Relaxed structures: Pm-3m Ti3AlC(100) on Im-3m W(100)

5 cells of Ti3AlC(100) on 9 of W(100), with [02-1] along [001]; the film is strained by +1.8% and +1.8% in the plane and −0.9% along its normal. The learned potential PET-MAD placed the film on the substrate, for up to three pairs of terminations. DFT then relaxed up to 6 Å on each side of the interface, with the rest of the substrate held and the rest of the film rigid, and the same atoms of each slab alone.

The interface (15 Al, 15 C, 45 Ti and 72 W atoms), relaxed in r2SCAN+rVV10:
147
Lattice="9.4765 0 0 0 9.4765 0 0 0 38.4" pbc="T T F"
W 1.586 1.579 7.654
W 4.745 1.579 7.654
W 7.904 1.579 7.654
W 1.586 4.738 7.654
W 4.745 4.738 7.654
W 7.904 4.738 7.654
W 1.586 7.897 7.654
W 4.745 7.897 7.654
W 7.904 7.897 7.654
W 0.002 0.001 9.049
W 3.161 0.001 9.049
W 6.32 0.001 9.049
W 0.002 3.159 9.049
W 3.161 3.159 9.049
W 6.32 3.159 9.049
W 0.002 6.318 9.049
W 3.161 6.318 9.049
W 6.32 6.318 9.049
W 1.58 1.579 10.699
W 4.739 1.579 10.699
W 7.898 1.579 10.699
W 1.58 4.738 10.699
W 4.739 4.738 10.699
W 7.898 4.738 10.699
W 1.58 7.897 10.699
W 4.739 7.897 10.699
W 7.898 7.897 10.699
W 0 0 12.243
W 3.159 0 12.243
W 6.318 0 12.243
W 0 3.159 12.243
W 3.159 3.159 12.243
W 6.318 3.159 12.243
W 0 6.318 12.243
W 3.159 6.318 12.243
W 6.318 6.318 12.243
W 1.585 1.583 13.831
W 4.74 1.58 13.844
W 7.897 1.571 13.835
W 1.583 4.747 13.83
W 4.741 4.748 13.836
W 7.898 4.737 13.833
W 1.573 7.904 13.843
W 7.89 7.894 13.841
W 4.731 7.897 13.851
W 3.16 0.006 15.403
W 0.019 3.149 15.379
W 3.185 3.189 15.397
W 6.329 3.153 15.38
W 3.142 6.339 15.414
W 6.306 6.324 15.41
W 9.465 6.319 15.394
W 6.305 9.465 15.396
W 9.47 9.468 15.395
W 1.633 1.611 16.953
W 4.746 1.604 17.029
W 7.912 1.559 16.996
W 7.904 4.685 16.961
W 1.586 4.764 16.979
W 4.774 4.778 16.985
W 7.868 7.868 17.023
W 1.523 7.954 17.018
W 4.689 7.893 17.055
W 3.127 0.169 18.547
W 0.21 2.991 18.547
W 6.429 3.117 18.501
W 9.287 6.144 18.539
W 6.277 9.418 18.484
W 9.448 0.061 18.57
W 3.312 3.438 18.614
W 6.318 6.23 18.627
W 2.892 6.443 18.613
Ti 7.704 1.349 20.296
Ti 4.877 1.512 20.287
C 0.262 1.706 20.319
C 7.982 5.773 20.327
Ti 7.7 7.865 20.312
Ti 4.557 7.999 20.329
C 4.077 3.427 20.571
C 2.574 7.213 20.575
Ti 1.454 9.083 20.621
C 6.193 9.34 20.6
Ti 2.147 2.463 20.718
Ti 6.01 4.545 20.681
Ti 8.855 3.844 20.794
Ti 3.277 5.269 20.935
Ti 0.645 6.375 20.904
Ti 0.281 1.58 22.555
Ti 4.278 3.357 22.643
Ti 7.943 5.642 22.572
Ti 2.475 7.418 22.647
Ti 6.179 9.313 22.598
Al 3.279 0.677 22.663
Al 7.06 2.681 22.703
Al 1.348 4.421 22.739
Al 5.171 6.407 22.725
Al 9.022 8.293 22.747
Ti 8.02 0.723 24.736
C 0.441 1.664 24.655
Ti 5.187 1.653 24.742
Ti 2.333 2.582 24.697
C 4.223 3.551 24.701
Ti 8.961 3.557 24.69
Ti 6.118 4.512 24.7
Ti 3.274 5.434 24.665
C 8.023 5.45 24.666
Ti 0.441 6.394 24.685
C 2.336 7.335 24.708
Ti 7.081 7.358 24.729
Ti 4.24 8.301 24.727
Ti 1.386 9.239 24.713
C 6.133 9.243 24.674
Al 3.281 0.712 26.756
Ti 0.44 1.658 26.758
Al 7.072 2.607 26.756
Ti 4.231 3.553 26.758
Al 1.386 4.502 26.756
Ti 8.021 5.449 26.758
Al 5.177 6.398 26.756
Ti 2.335 7.344 26.758
Al 8.967 8.293 26.756
Ti 6.126 9.239 26.758
Ti 8.021 0.709 28.799
C 0.439 1.659 28.818
Ti 5.178 1.659 28.797
Ti 2.335 2.605 28.799
C 4.229 3.554 28.818
Ti 8.969 3.555 28.797
Ti 6.125 4.5 28.799
C 8.02 5.449 28.818
Ti 3.283 5.45 28.797
Ti 0.439 6.395 28.799
C 2.334 7.345 28.818
Ti 7.074 7.345 28.797
Ti 4.23 8.29 28.799
Ti 1.388 9.241 28.797
C 6.125 9.24 28.818
Al 3.283 0.714 30.7
Al 7.074 2.609 30.7
Al 1.388 4.504 30.7
Al 5.179 6.4 30.7
Al 8.969 8.295 30.7
Ti 0.437 1.658 30.804
Ti 4.228 3.553 30.804
Ti 8.018 5.449 30.804
Ti 2.332 7.344 30.804
Ti 6.123 9.239 30.804

The strained slab of Pm-3m Ti3AlC(100) alone (15 Al, 15 C and 45 Ti atoms), relaxed in r2SCAN+rVV10:
75
Lattice="9.4765 0 0 0 9.4765 0 0 0 24" pbc="T T F"
C 0.429 1.677 6.768
C 4.22 3.572 6.768
C 8.01 5.467 6.768
C 2.324 7.362 6.768
C 6.115 9.258 6.768
Ti 8.01 0.729 7.063
Ti 5.167 1.677 7.063
Ti 2.324 2.624 7.063
Ti 8.958 3.572 7.063
Ti 6.115 4.519 7.062
Ti 3.272 5.467 7.063
Ti 0.429 6.415 7.063
Ti 7.063 7.362 7.063
Ti 4.22 8.31 7.063
Ti 1.377 9.258 7.063
Al 3.272 0.729 8.962
Ti 0.429 1.676 8.974
Al 7.063 2.624 8.962
Ti 4.22 3.572 8.974
Al 1.377 4.52 8.963
Ti 8.009 5.467 8.974
Al 5.167 6.415 8.962
Ti 2.325 7.363 8.974
Al 8.958 8.31 8.963
Ti 6.114 9.258 8.974
Ti 8.01 0.729 11.041
C 0.429 1.677 11.036
Ti 5.167 1.677 11.041
Ti 2.325 2.624 11.041
C 4.22 3.572 11.036
Ti 8.958 3.572 11.041
Ti 6.115 4.519 11.041
Ti 3.272 5.467 11.041
C 8.01 5.467 11.036
Ti 0.429 6.415 11.041
C 2.324 7.363 11.036
Ti 7.062 7.362 11.041
Ti 4.22 8.31 11.041
Ti 1.377 9.258 11.041
C 6.115 9.258 11.036
Al 3.271 0.73 13.102
Ti 0.43 1.676 13.104
Al 7.062 2.625 13.102
Ti 4.221 3.571 13.104
Al 1.376 4.52 13.102
Ti 8.011 5.466 13.104
Al 5.167 6.415 13.102
Ti 2.325 7.362 13.104
Al 8.957 8.311 13.102
Ti 6.116 9.257 13.104
Ti 8.011 0.727 15.145
Ti 5.169 1.677 15.143
Ti 2.325 2.622 15.145
Ti 8.959 3.573 15.143
Ti 6.115 4.518 15.145
Ti 3.273 5.468 15.143
Ti 0.429 6.413 15.145
Ti 7.064 7.363 15.143
Ti 4.22 8.308 15.145
Ti 1.378 9.258 15.143
C 0.429 1.676 15.164
C 4.219 3.572 15.164
C 8.01 5.467 15.164
C 2.324 7.362 15.164
C 6.114 9.258 15.164
Al 3.273 0.732 17.046
Al 7.064 2.627 17.046
Al 1.378 4.522 17.046
Al 5.169 6.417 17.046
Al 8.959 8.313 17.046
Ti 0.427 1.676 17.15
Ti 4.218 3.571 17.15
Ti 8.008 5.466 17.15
Ti 2.322 7.362 17.15
Ti 6.113 9.257 17.15

The interface (15 Al, 15 C, 45 Ti and 72 W atoms), relaxed in r2SCAN+rVV10:
147
Lattice="9.4765 0 0 0 9.4765 0 0 0 36" pbc="T T F"
W 1.586 1.579 6.539
W 4.745 1.579 6.539
W 7.904 1.579 6.539
W 1.586 4.738 6.539
W 4.745 4.738 6.539
W 7.904 4.738 6.539
W 1.586 7.897 6.539
W 4.745 7.897 6.539
W 7.904 7.897 6.539
W 0.002 0.001 7.934
W 3.161 0.001 7.934
W 6.32 0.001 7.934
W 0.002 3.159 7.934
W 3.161 3.159 7.934
W 6.32 3.159 7.934
W 0.002 6.318 7.934
W 3.161 6.318 7.934
W 6.32 6.318 7.934
W 1.58 1.579 9.585
W 4.739 1.579 9.585
W 7.898 1.579 9.585
W 1.58 4.738 9.585
W 4.739 4.738 9.585
W 7.898 4.738 9.585
W 1.58 7.897 9.585
W 4.739 7.897 9.585
W 7.898 7.897 9.585
W 0 0 11.128
W 3.159 0 11.128
W 6.318 0 11.128
W 0 3.159 11.128
W 3.159 3.159 11.128
W 6.318 3.159 11.128
W 0 6.318 11.128
W 3.159 6.318 11.128
W 6.318 6.318 11.128
W 1.579 1.576 12.727
W 4.735 1.58 12.727
W 7.896 1.574 12.727
W 1.585 4.738 12.727
W 4.733 4.739 12.727
W 7.897 4.739 12.716
W 1.583 7.897 12.727
W 4.738 7.901 12.727
W 7.898 7.903 12.727
W 3.159 0 14.299
W 6.313 0.007 14.29
W 0 3.148 14.272
W 3.153 3.155 14.29
W 6.307 3.16 14.273
W 0.011 6.318 14.272
W 3.165 6.323 14.29
W 6.318 6.329 14.273
W 0.005 9.47 14.29
W 7.897 4.739 15.848
W 1.56 1.56 15.903
W 4.718 1.6 15.903
W 7.876 1.571 15.887
W 1.589 4.718 15.887
W 4.729 4.76 15.887
W 1.6 7.878 15.903
W 4.758 7.918 15.903
W 7.919 7.907 15.887
W 3.159 0.001 17.421
W 6.369 0.05 17.446
W 9.422 3.129 17.367
W 3.111 3.211 17.446
W 6.287 3.214 17.367
W 0.031 6.264 17.367
W 3.208 6.268 17.446
W 6.373 6.349 17.367
W 9.426 9.429 17.446
Al 7.727 1.791 18.996
Al 1.369 4.57 18.995
Ti 7.898 4.739 18.989
Al 4.949 4.91 18.996
Al 8.068 7.687 18.995
Ti 1.224 1.468 19.098
Ti 4.625 1.937 19.098
Ti 1.691 7.542 19.097
Ti 5.097 8.012 19.099
Al 3.16 0 20.004
Ti 9.169 3.041 21.048
Ti 6.2 3.469 21.048
Ti 0.119 6.01 21.048
Ti 6.628 6.437 21.048
Ti 7.899 0 21.065
Ti 3.159 4.738 21.066
C 7.898 4.739 21.123
C 0.367 1.091 21.152
C 4.25 2.794 21.152
C 2.069 6.684 21.151
C 5.954 8.387 21.152
Ti 5.15 0.824 21.519
Ti 2.337 1.989 21.52
Ti 3.983 7.487 21.518
Ti 1.172 8.654 21.52
Ti 7.899 4.739 23.217
Ti 0.242 1.051 23.262
Al 6.993 1.89 23.302
Ti 4.211 2.918 23.262
Al 1.271 3.833 23.302
Al 5.05 5.644 23.302
Ti 2.11 6.559 23.262
Al 8.804 7.588 23.302
Ti 6.078 8.426 23.262
Al 3.161 0 23.361
C 0.316 0.95 25.331
Ti 5.056 0.95 25.318
Ti 2.212 1.893 25.319
C 4.107 2.845 25.331
Ti 8.847 2.845 25.318
Ti 6.003 3.789 25.319
Ti 3.161 4.741 25.318
C 7.898 4.74 25.331
Ti 0.317 5.684 25.319
C 2.212 6.635 25.331
Ti 6.952 6.636 25.318
Ti 4.108 7.579 25.319
Ti 1.266 8.531 25.318
C 6.002 8.531 25.331
Ti 7.898 9.475 25.319
Al 3.16 0.002 27.389
Ti 0.316 0.948 27.364
Al 6.951 1.897 27.389
Ti 4.107 2.843 27.364
Al 1.265 3.793 27.389
Ti 7.897 4.739 27.364
Al 5.056 5.688 27.389
Ti 2.212 6.634 27.364
Al 8.847 7.584 27.389
Ti 6.002 8.529 27.364
Ti 7.899 0.001 29.252
Ti 5.056 0.947 29.253
Ti 2.213 1.896 29.252
Ti 8.846 2.842 29.253
Ti 6.004 3.791 29.252
Ti 3.16 4.737 29.253
Ti 0.318 5.687 29.252
Ti 6.951 6.632 29.253
Ti 4.109 7.582 29.252
Ti 1.265 8.528 29.253
C 0.319 0.949 29.535
C 4.109 2.845 29.535
C 7.9 4.74 29.535
C 2.214 6.635 29.535
C 6.004 8.531 29.535

The strained slab of Pm-3m Ti3AlC(100) alone (15 Al, 15 C and 45 Ti atoms), relaxed in r2SCAN+rVV10:
75
Lattice="9.4765 0 0 0 9.4765 0 0 0 24" pbc="T T F"
Ti 0.32 0.95 6.795
Ti 4.111 2.845 6.795
Ti 7.901 4.741 6.795
Ti 2.215 6.636 6.795
Ti 6.005 8.531 6.795
Al 3.163 0.002 6.925
Al 6.953 1.898 6.925
Al 1.267 3.793 6.925
Al 5.058 5.688 6.925
Al 8.848 7.584 6.925
Ti 7.901 0.002 8.837
C 0.319 0.95 8.816
Ti 5.058 0.95 8.837
Ti 2.215 1.897 8.837
C 4.11 2.845 8.816
Ti 8.849 2.845 8.837
Ti 6.005 3.793 8.837
Ti 3.163 4.741 8.837
C 7.901 4.74 8.816
Ti 0.32 5.688 8.837
C 2.215 6.636 8.816
Ti 6.954 6.636 8.837
Ti 4.11 7.583 8.837
Ti 1.267 8.531 8.837
C 6.005 8.531 8.816
Al 3.163 0.002 10.89
Ti 0.32 0.95 10.874
Al 6.953 1.897 10.89
Ti 4.11 2.845 10.874
Al 1.267 3.793 10.89
Ti 7.901 4.74 10.874
Al 5.058 5.688 10.89
Ti 2.215 6.636 10.874
Al 8.848 7.584 10.89
Ti 6.006 8.531 10.874
Ti 7.9 0 12.935
C 0.319 0.951 12.947
Ti 5.058 0.952 12.934
Ti 2.214 1.895 12.935
C 4.109 2.846 12.947
Ti 8.849 2.847 12.934
Ti 6.005 3.79 12.935
Ti 3.163 4.742 12.934
C 7.9 4.742 12.947
Ti 0.319 5.686 12.935
C 2.214 6.637 12.947
Ti 6.954 6.638 12.934
Ti 4.11 7.581 12.935
Ti 1.268 8.533 12.934
C 6.004 8.532 12.947
Al 3.163 0.004 15.005
Ti 0.318 0.95 14.98
Al 6.953 1.899 15.005
Ti 4.109 2.845 14.98
Al 1.267 3.794 15.005
Ti 7.9 4.74 14.98
Al 5.058 5.69 15.005
Ti 2.214 6.636 14.98
Al 8.849 7.585 15.005
Ti 6.004 8.531 14.98
Ti 7.902 0.002 16.868
Ti 5.058 0.948 16.869
Ti 2.216 1.897 16.868
Ti 8.848 2.843 16.869
Ti 6.006 3.793 16.868
Ti 3.162 4.739 16.869
Ti 0.32 5.688 16.868
Ti 6.953 6.634 16.869
Ti 4.111 7.583 16.868
Ti 1.267 8.529 16.869
C 0.321 0.951 17.151
C 4.111 2.846 17.151
C 7.902 4.742 17.151
C 2.216 6.637 17.151
C 6.006 8.532 17.151
